Relaxed structures from a DFT study of Cr on Cu's site at the 1/2⟨110⟩ edge dislocation in Cu (Fm-3m)

They can include metastable forms and reference structures, such as a clean host or a free molecule. Learned potentials proposed many of the starting structures, and made any amorphous part.

The defect in the dipole's cell (CrCu743, net moment 3.2 μB), relaxed in PBEsol with the first 500 atoms held:
744
Lattice="39.2928 0 0 0.0652 24.6673 2.1821 0 0 8.7284" pbc="T T T"
Cu 5.089 1.185 0.643
Cu 7.713 1.241 0.63
Cu 12.999 1.242 0.629
Cu 15.63 1.194 0.639
Cu 10.354 1.254 0.627
Cu 18.799 7.198 0.646
Cu 26.096 0.787 0.714
Cu 28.706 0.751 0.716
Cu 31.32 0.75 0.717
Cu 33.928 0.782 0.716
Cu 23.487 0.863 0.704
Cu 36.534 0.855 0.705
Cu 20.872 0.974 0.684
Cu 39.145 0.963 0.687
Cu 2.47 1.083 0.664
Cu 18.251 1.096 0.66
Cu 4.413 7.314 0.707
Cu 16.393 7.328 0.745
Cu 6.801 7.376 0.841
Cu 14.007 7.36 0.882
Cu 9.194 7.347 0.952
Cu 11.606 7.337 0.968
Cu 11.69 3.262 1.247
Cu 1.09 3.043 1.344
Cu 19.637 3.057 1.338
Cu 3.714 3.163 1.313
Cu 6.355 3.248 1.277
Cu 14.358 3.248 1.267
Cu 17.007 3.177 1.303
Cu 9.016 3.266 1.251
Cu 35.009 8.998 1.342
Cu 27.433 2.8 1.384
Cu 30.016 2.782 1.385
Cu 32.599 2.797 1.386
Cu 35.184 2.846 1.381
Cu 22.25 2.94 1.364
Cu 24.846 2.852 1.379
Cu 37.776 2.931 1.367
Cu 37.483 9.075 1.36
Cu 0.648 9.191 1.385
Cu 3.089 9.328 1.43
Cu 37.361 15.303 1.44
Cu 5.526 9.432 1.498
Cu 15.269 9.433 1.52
Cu 0.508 15.44 1.487
Cu 2.964 15.559 1.514
Cu 5.437 15.64 1.531
Cu 7.921 15.679 1.546
Cu 12.893 15.679 1.548
Cu 10.399 9.442 1.607
Cu 12.832 9.444 1.587
Cu 7.966 9.455 1.571
Cu 10.407 15.689 1.554
Cu 10.356 5.27 1.825
Cu 13.034 5.269 1.841
Cu 4.961 5.233 1.935
Cu 15.742 5.24 1.909
Cu 7.671 5.276 1.856
Cu 21.044 5.02 2.031
Cu 38.989 5.01 2.039
Cu 2.3 5.124 2.001
Cu 18.425 5.138 1.986
Cu 28.745 4.833 2.072
Cu 31.298 4.831 2.073
Cu 23.625 4.925 2.056
Cu 26.189 4.862 2.068
Cu 33.853 4.858 2.071
Cu 36.414 4.918 2.061
Cu 36.209 11.102 2.103
Cu 38.665 11.208 2.132
Cu 1.818 11.341 2.164
Cu 4.266 11.46 2.203
Cu 6.72 11.522 2.248
Cu 36.041 17.319 2.158
Cu 38.456 17.451 2.243
Cu 32.718 23.4 2.246
Cu 35.344 23.451 2.234
Cu 37.963 23.549 2.213
Cu 1.288 23.669 2.191
Cu 19.561 23.681 2.189
Cu 3.9 23.779 2.171
Cu 16.947 23.789 2.17
Cu 6.506 23.856 2.16
Cu 9.114 23.892 2.158
Cu 11.727 23.894 2.159
Cu 14.338 23.862 2.16
Cu 9.175 11.532 2.286
Cu 11.625 11.528 2.291
Cu 14.078 11.518 2.26
Cu 1.626 17.575 2.27
Cu 4.123 17.67 2.273
Cu 6.636 17.729 2.274
Cu 14.188 17.732 2.275
Cu 9.154 17.755 2.276
Cu 11.671 17.755 2.277
Cu 3.779 1.138 2.835
Cu 6.399 1.22 2.817
Cu 14.316 1.224 2.814
Cu 16.941 1.15 2.831
Cu 9.031 1.251 2.81
Cu 11.678 1.251 2.809
Cu 32.547 6.896 2.782
Cu 35.064 6.934 2.784
Cu 37.572 7.008 2.784
Cu 0.765 7.115 2.794
Cu 3.209 7.248 2.841
Cu 30.013 0.746 2.898
Cu 24.791 0.82 2.893
Cu 27.4 0.765 2.898
Cu 32.625 0.761 2.899
Cu 35.231 0.814 2.894
Cu 22.18 0.915 2.877
Cu 37.838 0.906 2.879
Cu 1.16 1.023 2.858
Cu 19.562 1.036 2.854
Cu 17.591 7.269 2.869
Cu 37.408 13.226 2.871
Cu 0.561 13.357 2.907
Cu 3.01 13.484 2.937
Cu 5.608 7.36 2.953
Cu 15.2 7.36 2.996
Cu 5.47 13.57 2.965
Cu 7.936 13.607 2.993
Cu 10.403 13.612 3.007
Cu 12.869 13.604 2.997
Cu 0.148 19.567 3.039
Cu 2.738 19.674 3.008
Cu 5.306 19.753 2.991
Cu 7.864 19.8 2.985
Cu 10.417 19.815 2.985
Cu 12.971 19.803 2.987
Cu 15.529 19.76 2.993
Cu 12.81 7.347 3.118
Cu 7.995 7.365 3.088
Cu 36.807 19.45 3.092
Cu 10.399 7.336 3.155
Cu 7.683 3.263 3.444
Cu 10.353 3.264 3.428
Cu 13.026 3.259 3.437
Cu 20.946 2.996 3.534
Cu 39.077 2.984 3.539
Cu 2.4 3.104 3.512
Cu 18.324 3.12 3.504
Cu 5.032 3.214 3.477
Cu 15.685 3.222 3.467
Cu 33.767 8.975 3.517
Cu 36.248 9.031 3.533
Cu 26.14 2.821 3.565
Cu 28.725 2.787 3.567
Cu 31.308 2.786 3.568
Cu 33.891 2.817 3.567
Cu 23.549 2.892 3.555
Cu 36.479 2.884 3.558
Cu 38.715 9.129 3.553
Cu 1.87 9.259 3.587
Cu 4.307 9.389 3.643
Cu 36.143 15.245 3.589
Cu 38.58 15.371 3.648
Cu 14.05 9.445 3.74
Cu 16.489 9.4 3.664
Cu 6.747 9.452 3.719
Cu 1.733 15.503 3.684
Cu 4.199 15.605 3.705
Cu 6.678 15.664 3.721
Cu 9.164 15.687 3.733
Cu 11.65 15.686 3.735
Cu 14.135 15.665 3.723
Cu 38.032 21.527 3.731
Cu 1.356 21.648 3.703
Cu 3.956 21.751 3.683
Cu 6.545 21.821 3.673
Cu 14.296 21.827 3.674
Cu 16.885 21.76 3.683
Cu 9.128 21.856 3.671
Cu 11.711 21.858 3.672
Cu 9.183 9.448 3.778
Cu 11.615 9.441 3.786
Cu 35.399 21.422 3.766
Cu 9.018 5.274 4.016
Cu 11.693 5.269 4.009
Cu 17.093 5.196 4.133
Cu 6.315 5.265 4.074
Cu 14.385 5.262 4.051
Cu 24.909 4.889 4.246
Cu 35.132 4.884 4.25
Cu 22.338 4.968 4.228
Cu 37.699 4.961 4.234
Cu 0.993 5.065 4.204
Cu 19.741 5.077 4.194
Cu 3.622 5.183 4.154
Cu 27.468 4.844 4.253
Cu 30.021 4.828 4.255
Cu 32.575 4.841 4.255
Cu 34.978 11.068 4.271
Cu 37.438 11.149 4.3
Cu 0.595 11.273 4.329
Cu 5.203 23.822 4.347
Cu 15.642 23.831 4.346
Cu 7.809 23.879 4.34
Cu 10.42 23.897 4.341
Cu 13.033 23.882 4.341
Cu 3.041 11.406 4.365
Cu 5.492 11.499 4.407
Cu 15.305 11.501 4.418
Cu 37.243 17.382 4.391
Cu 0.389 17.517 4.444
Cu 31.399 23.391 4.43
Cu 34.033 23.419 4.424
Cu 36.653 23.495 4.406
Cu 39.272 23.609 4.384
Cu 2.595 23.727 4.363
Cu 18.253 23.739 4.361
Cu 7.948 11.531 4.452
Cu 10.4 11.53 4.475
Cu 12.851 11.526 4.461
Cu 2.872 17.626 4.455
Cu 5.379 17.704 4.455
Cu 7.895 17.745 4.457
Cu 12.93 17.747 4.459
Cu 10.413 17.758 4.459
Cu 20.872 0.974 5.048
Cu 2.47 1.083 5.029
Cu 18.251 1.096 5.024
Cu 5.089 1.185 5.007
Cu 7.713 1.241 4.994
Cu 12.999 1.242 4.993
Cu 15.63 1.194 5.003
Cu 10.354 1.254 4.991
Cu 31.288 6.888 4.963
Cu 33.806 6.911 4.966
Cu 36.32 6.966 4.966
Cu 38.819 7.058 4.969
Cu 1.993 7.179 4.992
Cu 18.799 7.198 5.011
Cu 36.183 13.174 5.033
Cu 26.096 0.787 5.079
Cu 28.706 0.751 5.08
Cu 31.32 0.75 5.081
Cu 33.928 0.782 5.08
Cu 23.487 0.863 5.068
Cu 36.534 0.855 5.07
Cu 39.145 0.963 5.051
Cu 4.413 7.314 5.071
Cu 16.393 7.328 5.109
Cu 38.631 13.289 5.072
Cu 1.784 13.423 5.105
Cu 4.239 13.533 5.133
Cu 6.801 7.376 5.206
Cu 14.007 7.36 5.246
Cu 6.703 13.594 5.162
Cu 9.17 13.612 5.185
Cu 11.636 13.61 5.187
Cu 14.101 13.593 5.167
Cu 38.132 19.508 5.243
Cu 1.447 19.623 5.204
Cu 4.023 19.717 5.18
Cu 6.586 19.781 5.169
Cu 9.141 19.811 5.166
Cu 11.694 19.812 5.167
Cu 14.249 19.785 5.171
Cu 9.194 7.347 5.316
Cu 11.606 7.337 5.332
Cu 35.464 19.403 5.313
Cu 6.355 3.248 5.641
Cu 14.358 3.248 5.632
Cu 9.016 3.266 5.615
Cu 11.69 3.262 5.612
Cu 27.433 2.8 5.749
Cu 35.184 2.846 5.746
Cu 22.25 2.94 5.728
Cu 24.846 2.852 5.743
Cu 37.776 2.931 5.731
Cu 1.09 3.043 5.708
Cu 19.637 3.057 5.702
Cu 3.714 3.163 5.677
Cu 17.007 3.177 5.668
Cu 35.009 8.998 5.707
Cu 37.483 9.075 5.724
Cu 30.016 2.782 5.75
Cu 32.599 2.797 5.75
Cu 0.648 9.191 5.75
Cu 3.089 9.328 5.794
Cu 37.361 15.303 5.804
Cu 5.526 9.432 5.862
Cu 15.269 9.433 5.884
Cu 7.966 9.455 5.936
Cu 0.508 15.44 5.851
Cu 2.964 15.559 5.878
Cu 5.437 15.64 5.896
Cu 7.921 15.679 5.91
Cu 10.407 15.689 5.918
Cu 12.893 15.679 5.912
Cu 36.717 21.469 5.93
Cu 39.343 21.589 5.898
Cu 2.658 21.703 5.874
Cu 5.251 21.791 5.859
Cu 7.837 21.843 5.854
Cu 13.003 21.847 5.855
Cu 15.589 21.798 5.86
Cu 10.42 21.861 5.854
Cu 10.399 9.442 5.971
Cu 12.832 9.444 5.951
Cu 34.075 21.391 5.966
Cu 7.671 5.276 6.22
Cu 10.356 5.27 6.189
Cu 13.034 5.268 6.205
Cu 18.425 5.138 6.35
Cu 4.961 5.233 6.299
Cu 15.742 5.24 6.273
Cu 28.745 4.833 6.436
Cu 31.298 4.831 6.437
Cu 23.625 4.925 6.421
Cu 26.189 4.862 6.432
Cu 33.853 4.858 6.435
Cu 36.414 4.918 6.425
Cu 21.044 5.02 6.395
Cu 38.989 5.01 6.403
Cu 2.3 5.124 6.365
Cu 36.209 11.102 6.468
Cu 38.665 11.208 6.496
Cu 1.818 11.341 6.528
Cu 36.041 17.319 6.522
Cu 3.9 23.779 6.536
Cu 16.947 23.789 6.534
Cu 6.506 23.856 6.524
Cu 9.114 23.892 6.523
Cu 11.727 23.894 6.523
Cu 14.338 23.862 6.525
Cu 4.266 11.46 6.567
Cu 6.72 11.522 6.612
Cu 9.175 11.532 6.65
Cu 14.078 11.518 6.624
Cu 38.456 17.451 6.607
Cu 1.626 17.575 6.634
Cu 4.123 17.67 6.637
Cu 6.636 17.729 6.638
Cu 14.188 17.732 6.639
Cu 9.154 17.755 6.641
Cu 11.671 17.755 6.642
Cu 32.718 23.4 6.61
Cu 35.344 23.451 6.598
Cu 37.963 23.549 6.577
Cu 1.288 23.669 6.555
Cu 19.561 23.681 6.553
Cu 11.625 11.528 6.655
Cu 32.547 6.896 7.146
Cu 35.064 6.934 7.148
Cu 37.572 7.008 7.148
Cu 22.18 0.915 7.241
Cu 37.838 0.906 7.243
Cu 1.16 1.023 7.222
Cu 19.562 1.036 7.218
Cu 3.779 1.138 7.199
Cu 6.399 1.22 7.181
Cu 14.316 1.224 7.178
Cu 16.941 1.15 7.195
Cu 9.031 1.251 7.173
Cu 11.678 1.251 7.173
Cu 0.765 7.115 7.157
Cu 3.209 7.248 7.204
Cu 17.591 7.269 7.233
Cu 37.408 13.226 7.235
Cu 30.013 0.746 7.262
Cu 24.791 0.82 7.256
Cu 27.4 0.765 7.262
Cu 32.625 0.761 7.263
Cu 35.231 0.814 7.258
Cu 5.608 7.36 7.316
Cu 0.561 13.357 7.271
Cu 3.01 13.484 7.302
Cu 5.47 13.57 7.33
Cu 7.864 19.8 7.349
Cu 10.417 19.815 7.349
Cu 15.2 7.36 7.36
Cu 7.936 13.607 7.357
Cu 10.403 13.612 7.371
Cu 12.869 13.604 7.362
Cu 0.148 19.567 7.403
Cu 2.738 19.674 7.372
Cu 5.306 19.753 7.355
Cu 12.971 19.803 7.351
Cu 15.529 19.76 7.357
Cu 10.399 7.336 7.519
Cu 12.809 7.347 7.482
Cu 7.995 7.365 7.452
Cu 36.807 19.45 7.456
Cu 5.032 3.214 7.841
Cu 15.685 3.222 7.83
Cu 7.683 3.263 7.808
Cu 10.353 3.264 7.792
Cu 13.026 3.259 7.801
Cu 26.14 2.821 7.929
Cu 28.725 2.787 7.931
Cu 31.308 2.786 7.932
Cu 33.891 2.817 7.931
Cu 23.549 2.892 7.919
Cu 36.479 2.884 7.921
Cu 20.946 2.996 7.898
Cu 39.077 2.984 7.902
Cu 2.4 3.104 7.875
Cu 18.324 3.12 7.868
Cu 33.767 8.975 7.881
Cu 36.248 9.031 7.896
Cu 38.715 9.129 7.917
Cu 1.87 9.259 7.951
Cu 4.307 9.389 8.007
Cu 16.489 9.4 8.028
Cu 36.143 15.245 7.954
Cu 38.58 15.371 8.013
Cu 1.733 15.503 8.049
Cu 3.956 21.751 8.048
Cu 6.545 21.821 8.037
Cu 14.296 21.827 8.038
Cu 16.885 21.76 8.048
Cu 9.128 21.856 8.036
Cu 11.711 21.858 8.036
Cu 9.183 9.448 8.142
Cu 14.05 9.445 8.104
Cu 6.747 9.452 8.083
Cu 4.199 15.605 8.07
Cu 6.678 15.664 8.086
Cu 9.164 15.687 8.098
Cu 11.65 15.686 8.099
Cu 14.135 15.665 8.088
Cu 35.399 21.422 8.13
Cu 38.032 21.527 8.095
Cu 1.356 21.648 8.067
Cu 11.615 9.441 8.15
Cu 6.315 5.265 8.438
Cu 9.018 5.274 8.38
Cu 11.693 5.269 8.373
Cu 14.385 5.262 8.414
Cu 3.622 5.183 8.518
Cu 17.093 5.196 8.497
Cu 27.468 4.844 8.616
Cu 30.021 4.828 8.618
Cu 32.575 4.841 8.619
Cu 24.909 4.889 8.609
Cu 35.132 4.884 8.613
Cu 22.338 4.968 8.592
Cu 37.699 4.961 8.597
Cu 0.993 5.065 8.568
Cu 19.741 5.077 8.558
Cu 34.978 11.068 8.635
Cu 37.438 11.149 8.663
Cu 0.595 11.273 8.693
Cu 3.041 11.406 8.729
Cu 39.272 23.609 8.749
Cu 2.595 23.727 8.727
Cu 18.253 23.739 8.725
Cu 5.203 23.822 8.711
Cu 15.642 23.831 8.711
Cu 7.809 23.879 8.705
Cu 10.42 23.897 8.706
Cu 13.033 23.882 8.706
Cu 5.492 11.499 8.771
Cu 7.948 11.531 8.816
Cu 10.4 11.53 8.839
Cu 12.851 11.526 8.825
Cu 15.305 11.501 8.782
Cu 37.243 17.382 8.756
Cu 0.389 17.517 8.809
Cu 2.872 17.626 8.82
Cu 5.379 17.704 8.82
Cu 7.895 17.745 8.822
Cu 12.93 17.747 8.823
Cu 10.413 17.758 8.824
Cu 31.399 23.391 8.795
Cu 34.033 23.419 8.789
Cu 36.653 23.495 8.771
Cu 31.288 6.888 9.327
Cu 33.806 6.911 9.329
Cu 36.32 6.966 9.33
Cu 38.819 7.058 9.332
Cu 1.993 7.179 9.356
Cu 36.183 13.174 9.398
Cu 38.631 13.289 9.437
Cu 1.784 13.423 9.47
Cu 4.239 13.533 9.498
Cu 6.703 13.594 9.527
Cu 9.17 13.612 9.549
Cu 14.101 13.593 9.532
Cu 4.023 19.717 9.545
Cu 6.586 19.781 9.534
Cu 9.141 19.811 9.531
Cu 11.694 19.812 9.532
Cu 14.249 19.785 9.536
Cu 11.636 13.61 9.552
Cu 38.132 19.508 9.608
Cu 1.447 19.623 9.568
Cu 35.464 19.403 9.677
Cu 2.658 21.703 10.239
Cu 5.251 21.791 10.224
Cu 7.837 21.843 10.218
Cu 13.003 21.847 10.22
Cu 15.589 21.798 10.224
Cu 10.42 21.861 10.219
Cu 34.075 21.391 10.331
Cu 36.717 21.469 10.295
Cu 39.343 21.589 10.263
Cu 25.07 9.001 1.347
Cu 27.552 8.964 1.329
Cu 30.038 8.954 1.322
Cu 32.524 8.962 1.328
Cu 22.599 9.082 1.367
Cu 20.146 9.206 1.397
Cu 17.708 9.345 1.448
Cr 25.178 15.222 1.362
Cu 34.928 15.206 1.37
Cu 22.711 15.312 1.434
Cu 20.279 15.45 1.481
Cu 15.37 15.644 1.532
Cu 17.836 15.569 1.511
Cu 28.852 17.307 1.913
Cu 31.261 17.3 1.918
Cu 26.457 17.302 2.009
Cu 33.655 17.27 2.022
Cu 26.346 11.048 2.078
Cu 28.811 11.035 2.053
Cu 31.278 11.031 2.054
Cu 33.745 11.046 2.075
Cu 23.882 11.105 2.108
Cu 21.429 11.22 2.136
Cu 24.05 17.35 2.145
Cu 18.982 11.356 2.171
Cu 16.532 11.468 2.212
Cu 21.643 17.46 2.235
Cu 27.433 23.406 2.246
Cu 30.078 23.392 2.249
Cu 24.803 23.459 2.235
Cu 22.181 23.559 2.213
Cu 19.189 17.586 2.267
Cu 16.698 17.678 2.273
Cu 24.998 6.938 2.785
Cu 27.512 6.899 2.782
Cu 30.03 6.885 2.78
Cu 22.495 7.016 2.788
Cu 20.019 7.129 2.805
Cu 25.143 13.132 2.837
Cu 27.596 13.122 2.781
Cu 30.049 13.114 2.764
Cu 32.502 13.112 2.784
Cu 34.957 13.138 2.828
Cu 22.692 13.238 2.868
Cu 20.244 13.369 2.905
Cu 17.792 13.494 2.937
Cu 15.333 13.572 2.97
Cu 20.693 19.579 3.044
Cu 18.099 19.685 3.01
Cu 23.329 19.475 3.108
Cu 26.04 19.396 3.187
Cu 28.732 19.376 3.227
Cu 31.409 19.371 3.226
Cu 34.109 19.376 3.174
Cu 23.833 9.038 3.538
Cu 26.31 8.98 3.52
Cu 28.795 8.958 3.506
Cu 31.281 8.956 3.506
Cu 26.411 15.201 3.527
Cu 28.843 15.204 3.455
Cu 31.271 15.197 3.461
Cu 33.705 15.19 3.513
Cu 21.37 9.141 3.562
Cu 18.926 9.277 3.601
Cu 23.95 15.257 3.593
Cu 21.513 15.382 3.639
Cu 19.072 15.514 3.682
Cu 16.611 15.612 3.704
Cu 22.103 21.544 3.736
Cu 19.487 21.659 3.704
Cu 24.745 21.434 3.772
Cu 27.405 21.391 3.802
Cu 30.075 21.38 3.812
Cu 32.746 21.38 3.799
Cu 27.647 17.295 4.132
Cu 30.056 17.31 4.086
Cu 32.461 17.284 4.142
Cu 27.578 11.042 4.245
Cu 30.044 11.032 4.232
Cu 32.511 11.035 4.244
Cu 25.254 17.29 4.25
Cu 25.113 11.067 4.281
Cu 22.655 11.161 4.303
Cu 20.205 11.288 4.334
Cu 34.848 17.278 4.274
Cu 17.758 11.419 4.372
Cu 22.856 17.393 4.378
Cu 20.423 17.527 4.439
Cu 26.116 23.429 4.423
Cu 28.754 23.396 4.431
Cu 23.492 23.505 4.407
Cu 20.868 23.622 4.384
Cu 17.946 17.637 4.454
Cu 15.443 17.71 4.456
Cu 28.824 13.117 4.95
Cu 26.255 6.915 4.965
Cu 28.771 6.889 4.963
Cu 23.744 6.973 4.967
Cu 21.252 7.069 4.974
Cu 26.371 13.126 4.991
Cu 31.275 13.111 4.951
Cu 33.729 13.119 4.987
Cu 23.915 13.183 5.036
Cu 21.465 13.299 5.069
Cu 19.018 13.435 5.103
Cu 16.564 13.539 5.135
Cu 19.391 19.636 5.208
Cu 16.812 19.727 5.182
Cu 24.685 19.411 5.325
Cu 22.004 19.519 5.252
Cu 27.394 19.378 5.393
Cu 30.072 19.375 5.415
Cu 32.754 19.368 5.389
Cu 30.055 15.203 5.633
Cu 25.071 9 5.713
Cu 27.552 8.967 5.693
Cu 30.038 8.955 5.686
Cu 32.525 8.961 5.692
Cu 22.6 9.085 5.731
Cu 25.18 15.216 5.726
Cu 27.629 15.199 5.664
Cu 32.487 15.19 5.662
Cu 34.924 15.206 5.734
Cu 20.146 9.207 5.76
Cu 17.707 9.344 5.811
Cu 22.729 15.311 5.791
Cu 20.297 15.449 5.845
Cu 15.374 15.644 5.896
Cu 17.844 15.568 5.875
Cu 23.424 21.478 5.933
Cu 20.795 21.599 5.901
Cu 18.184 21.714 5.875
Cu 26.072 21.405 5.966
Cu 28.738 21.383 5.991
Cu 31.412 21.379 5.991
Cu 28.847 17.305 6.278
Cu 31.26 17.301 6.283
Cu 28.813 11.034 6.417
Cu 31.279 11.03 6.417
Cu 33.745 11.046 6.439
Cu 26.346 11.054 6.443
Cu 26.447 17.287 6.365
Cu 33.655 17.269 6.385
Cu 23.882 11.111 6.473
Cu 21.427 11.218 6.5
Cu 18.98 11.355 6.533
Cu 24.058 17.324 6.498
Cu 16.532 11.467 6.576
Cu 21.649 17.458 6.598
Cu 19.191 17.586 6.632
Cu 16.698 17.678 6.637
Cu 27.432 23.407 6.61
Cu 30.077 23.39 6.613
Cu 24.803 23.458 6.599
Cu 22.181 23.559 6.577
Cu 24.998 6.937 7.149
Cu 27.512 6.898 7.145
Cu 30.031 6.884 7.143
Cu 27.602 13.116 7.146
Cu 30.052 13.113 7.127
Cu 32.503 13.111 7.148
Cu 22.495 7.015 7.151
Cu 20.019 7.128 7.168
Cu 25.142 13.148 7.195
Cu 34.957 13.139 7.192
Cu 22.685 13.231 7.232
Cu 20.239 13.367 7.268
Cu 17.791 13.493 7.301
Cu 15.333 13.572 7.333
Cu 20.694 19.577 7.409
Cu 18.099 19.685 7.375
Cu 26.046 19.397 7.54
Cu 34.108 19.375 7.537
Cu 23.34 19.456 7.466
Cu 28.735 19.375 7.592
Cu 31.41 19.371 7.591
Cu 28.844 15.201 7.825
Cu 31.271 15.197 7.821
Cu 23.833 9.036 7.902
Cu 26.311 8.979 7.883
Cu 28.797 8.952 7.869
Cu 31.281 8.956 7.869
Cu 21.368 9.135 7.924
Cu 26.408 15.202 7.859
Cu 33.705 15.19 7.878
Cu 23.947 15.251 7.926
Cu 18.926 9.277 7.965
Cu 21.512 15.377 8.007
Cu 19.071 15.513 8.042
Cu 16.611 15.611 8.068
Cu 24.746 21.431 8.134
Cu 22.109 21.535 8.097
Cu 19.488 21.659 8.068
Cu 27.405 21.391 8.165
Cu 30.075 21.381 8.175
Cu 32.746 21.38 8.163
Cu 30.053 17.308 8.448
Cu 27.643 17.296 8.495
Cu 32.461 17.283 8.506
Cu 27.584 11.029 8.607
Cu 30.046 11.03 8.596
Cu 32.511 11.035 8.609
Cu 25.113 11.068 8.638
Cu 25.253 17.308 8.608
Cu 34.847 17.278 8.638
Cu 22.648 11.147 8.665
Cu 20.203 11.286 8.698
Cu 17.758 11.419 8.736
Cu 22.861 17.381 8.742
Cu 20.87 23.619 8.747
Cu 20.427 17.525 8.802
Cu 17.947 17.636 8.817
Cu 15.444 17.71 8.82
Cu 26.115 23.427 8.788
Cu 28.754 23.396 8.795
Cu 23.492 23.504 8.771
Cu 26.255 6.914 9.329
Cu 28.771 6.888 9.327
Cu 23.744 6.972 9.332
Cu 21.252 7.067 9.339
Cu 26.38 13.11 9.344
Cu 28.829 13.113 9.314
Cu 31.277 13.111 9.316
Cu 33.729 13.119 9.351
Cu 23.906 13.165 9.39
Cu 21.461 13.296 9.433
Cu 19.017 13.435 9.468
Cu 16.563 13.539 9.499
Cu 16.812 19.727 9.547
Cu 22.01 19.515 9.615
Cu 19.392 19.635 9.57
Cu 24.688 19.42 9.689
Cu 27.398 19.386 9.756
Cu 30.071 19.375 9.778
Cu 32.754 19.368 9.753
Cu 27.644 15.2 10.022
Cu 30.071 15.202 9.997
Cu 32.494 15.19 10.027
Cu 18.185 21.714 10.238
Cu 26.073 21.405 10.334
Cu 23.424 21.479 10.298
Cu 20.795 21.599 10.263
Cu 28.742 21.387 10.357
Cu 31.411 21.378 10.354
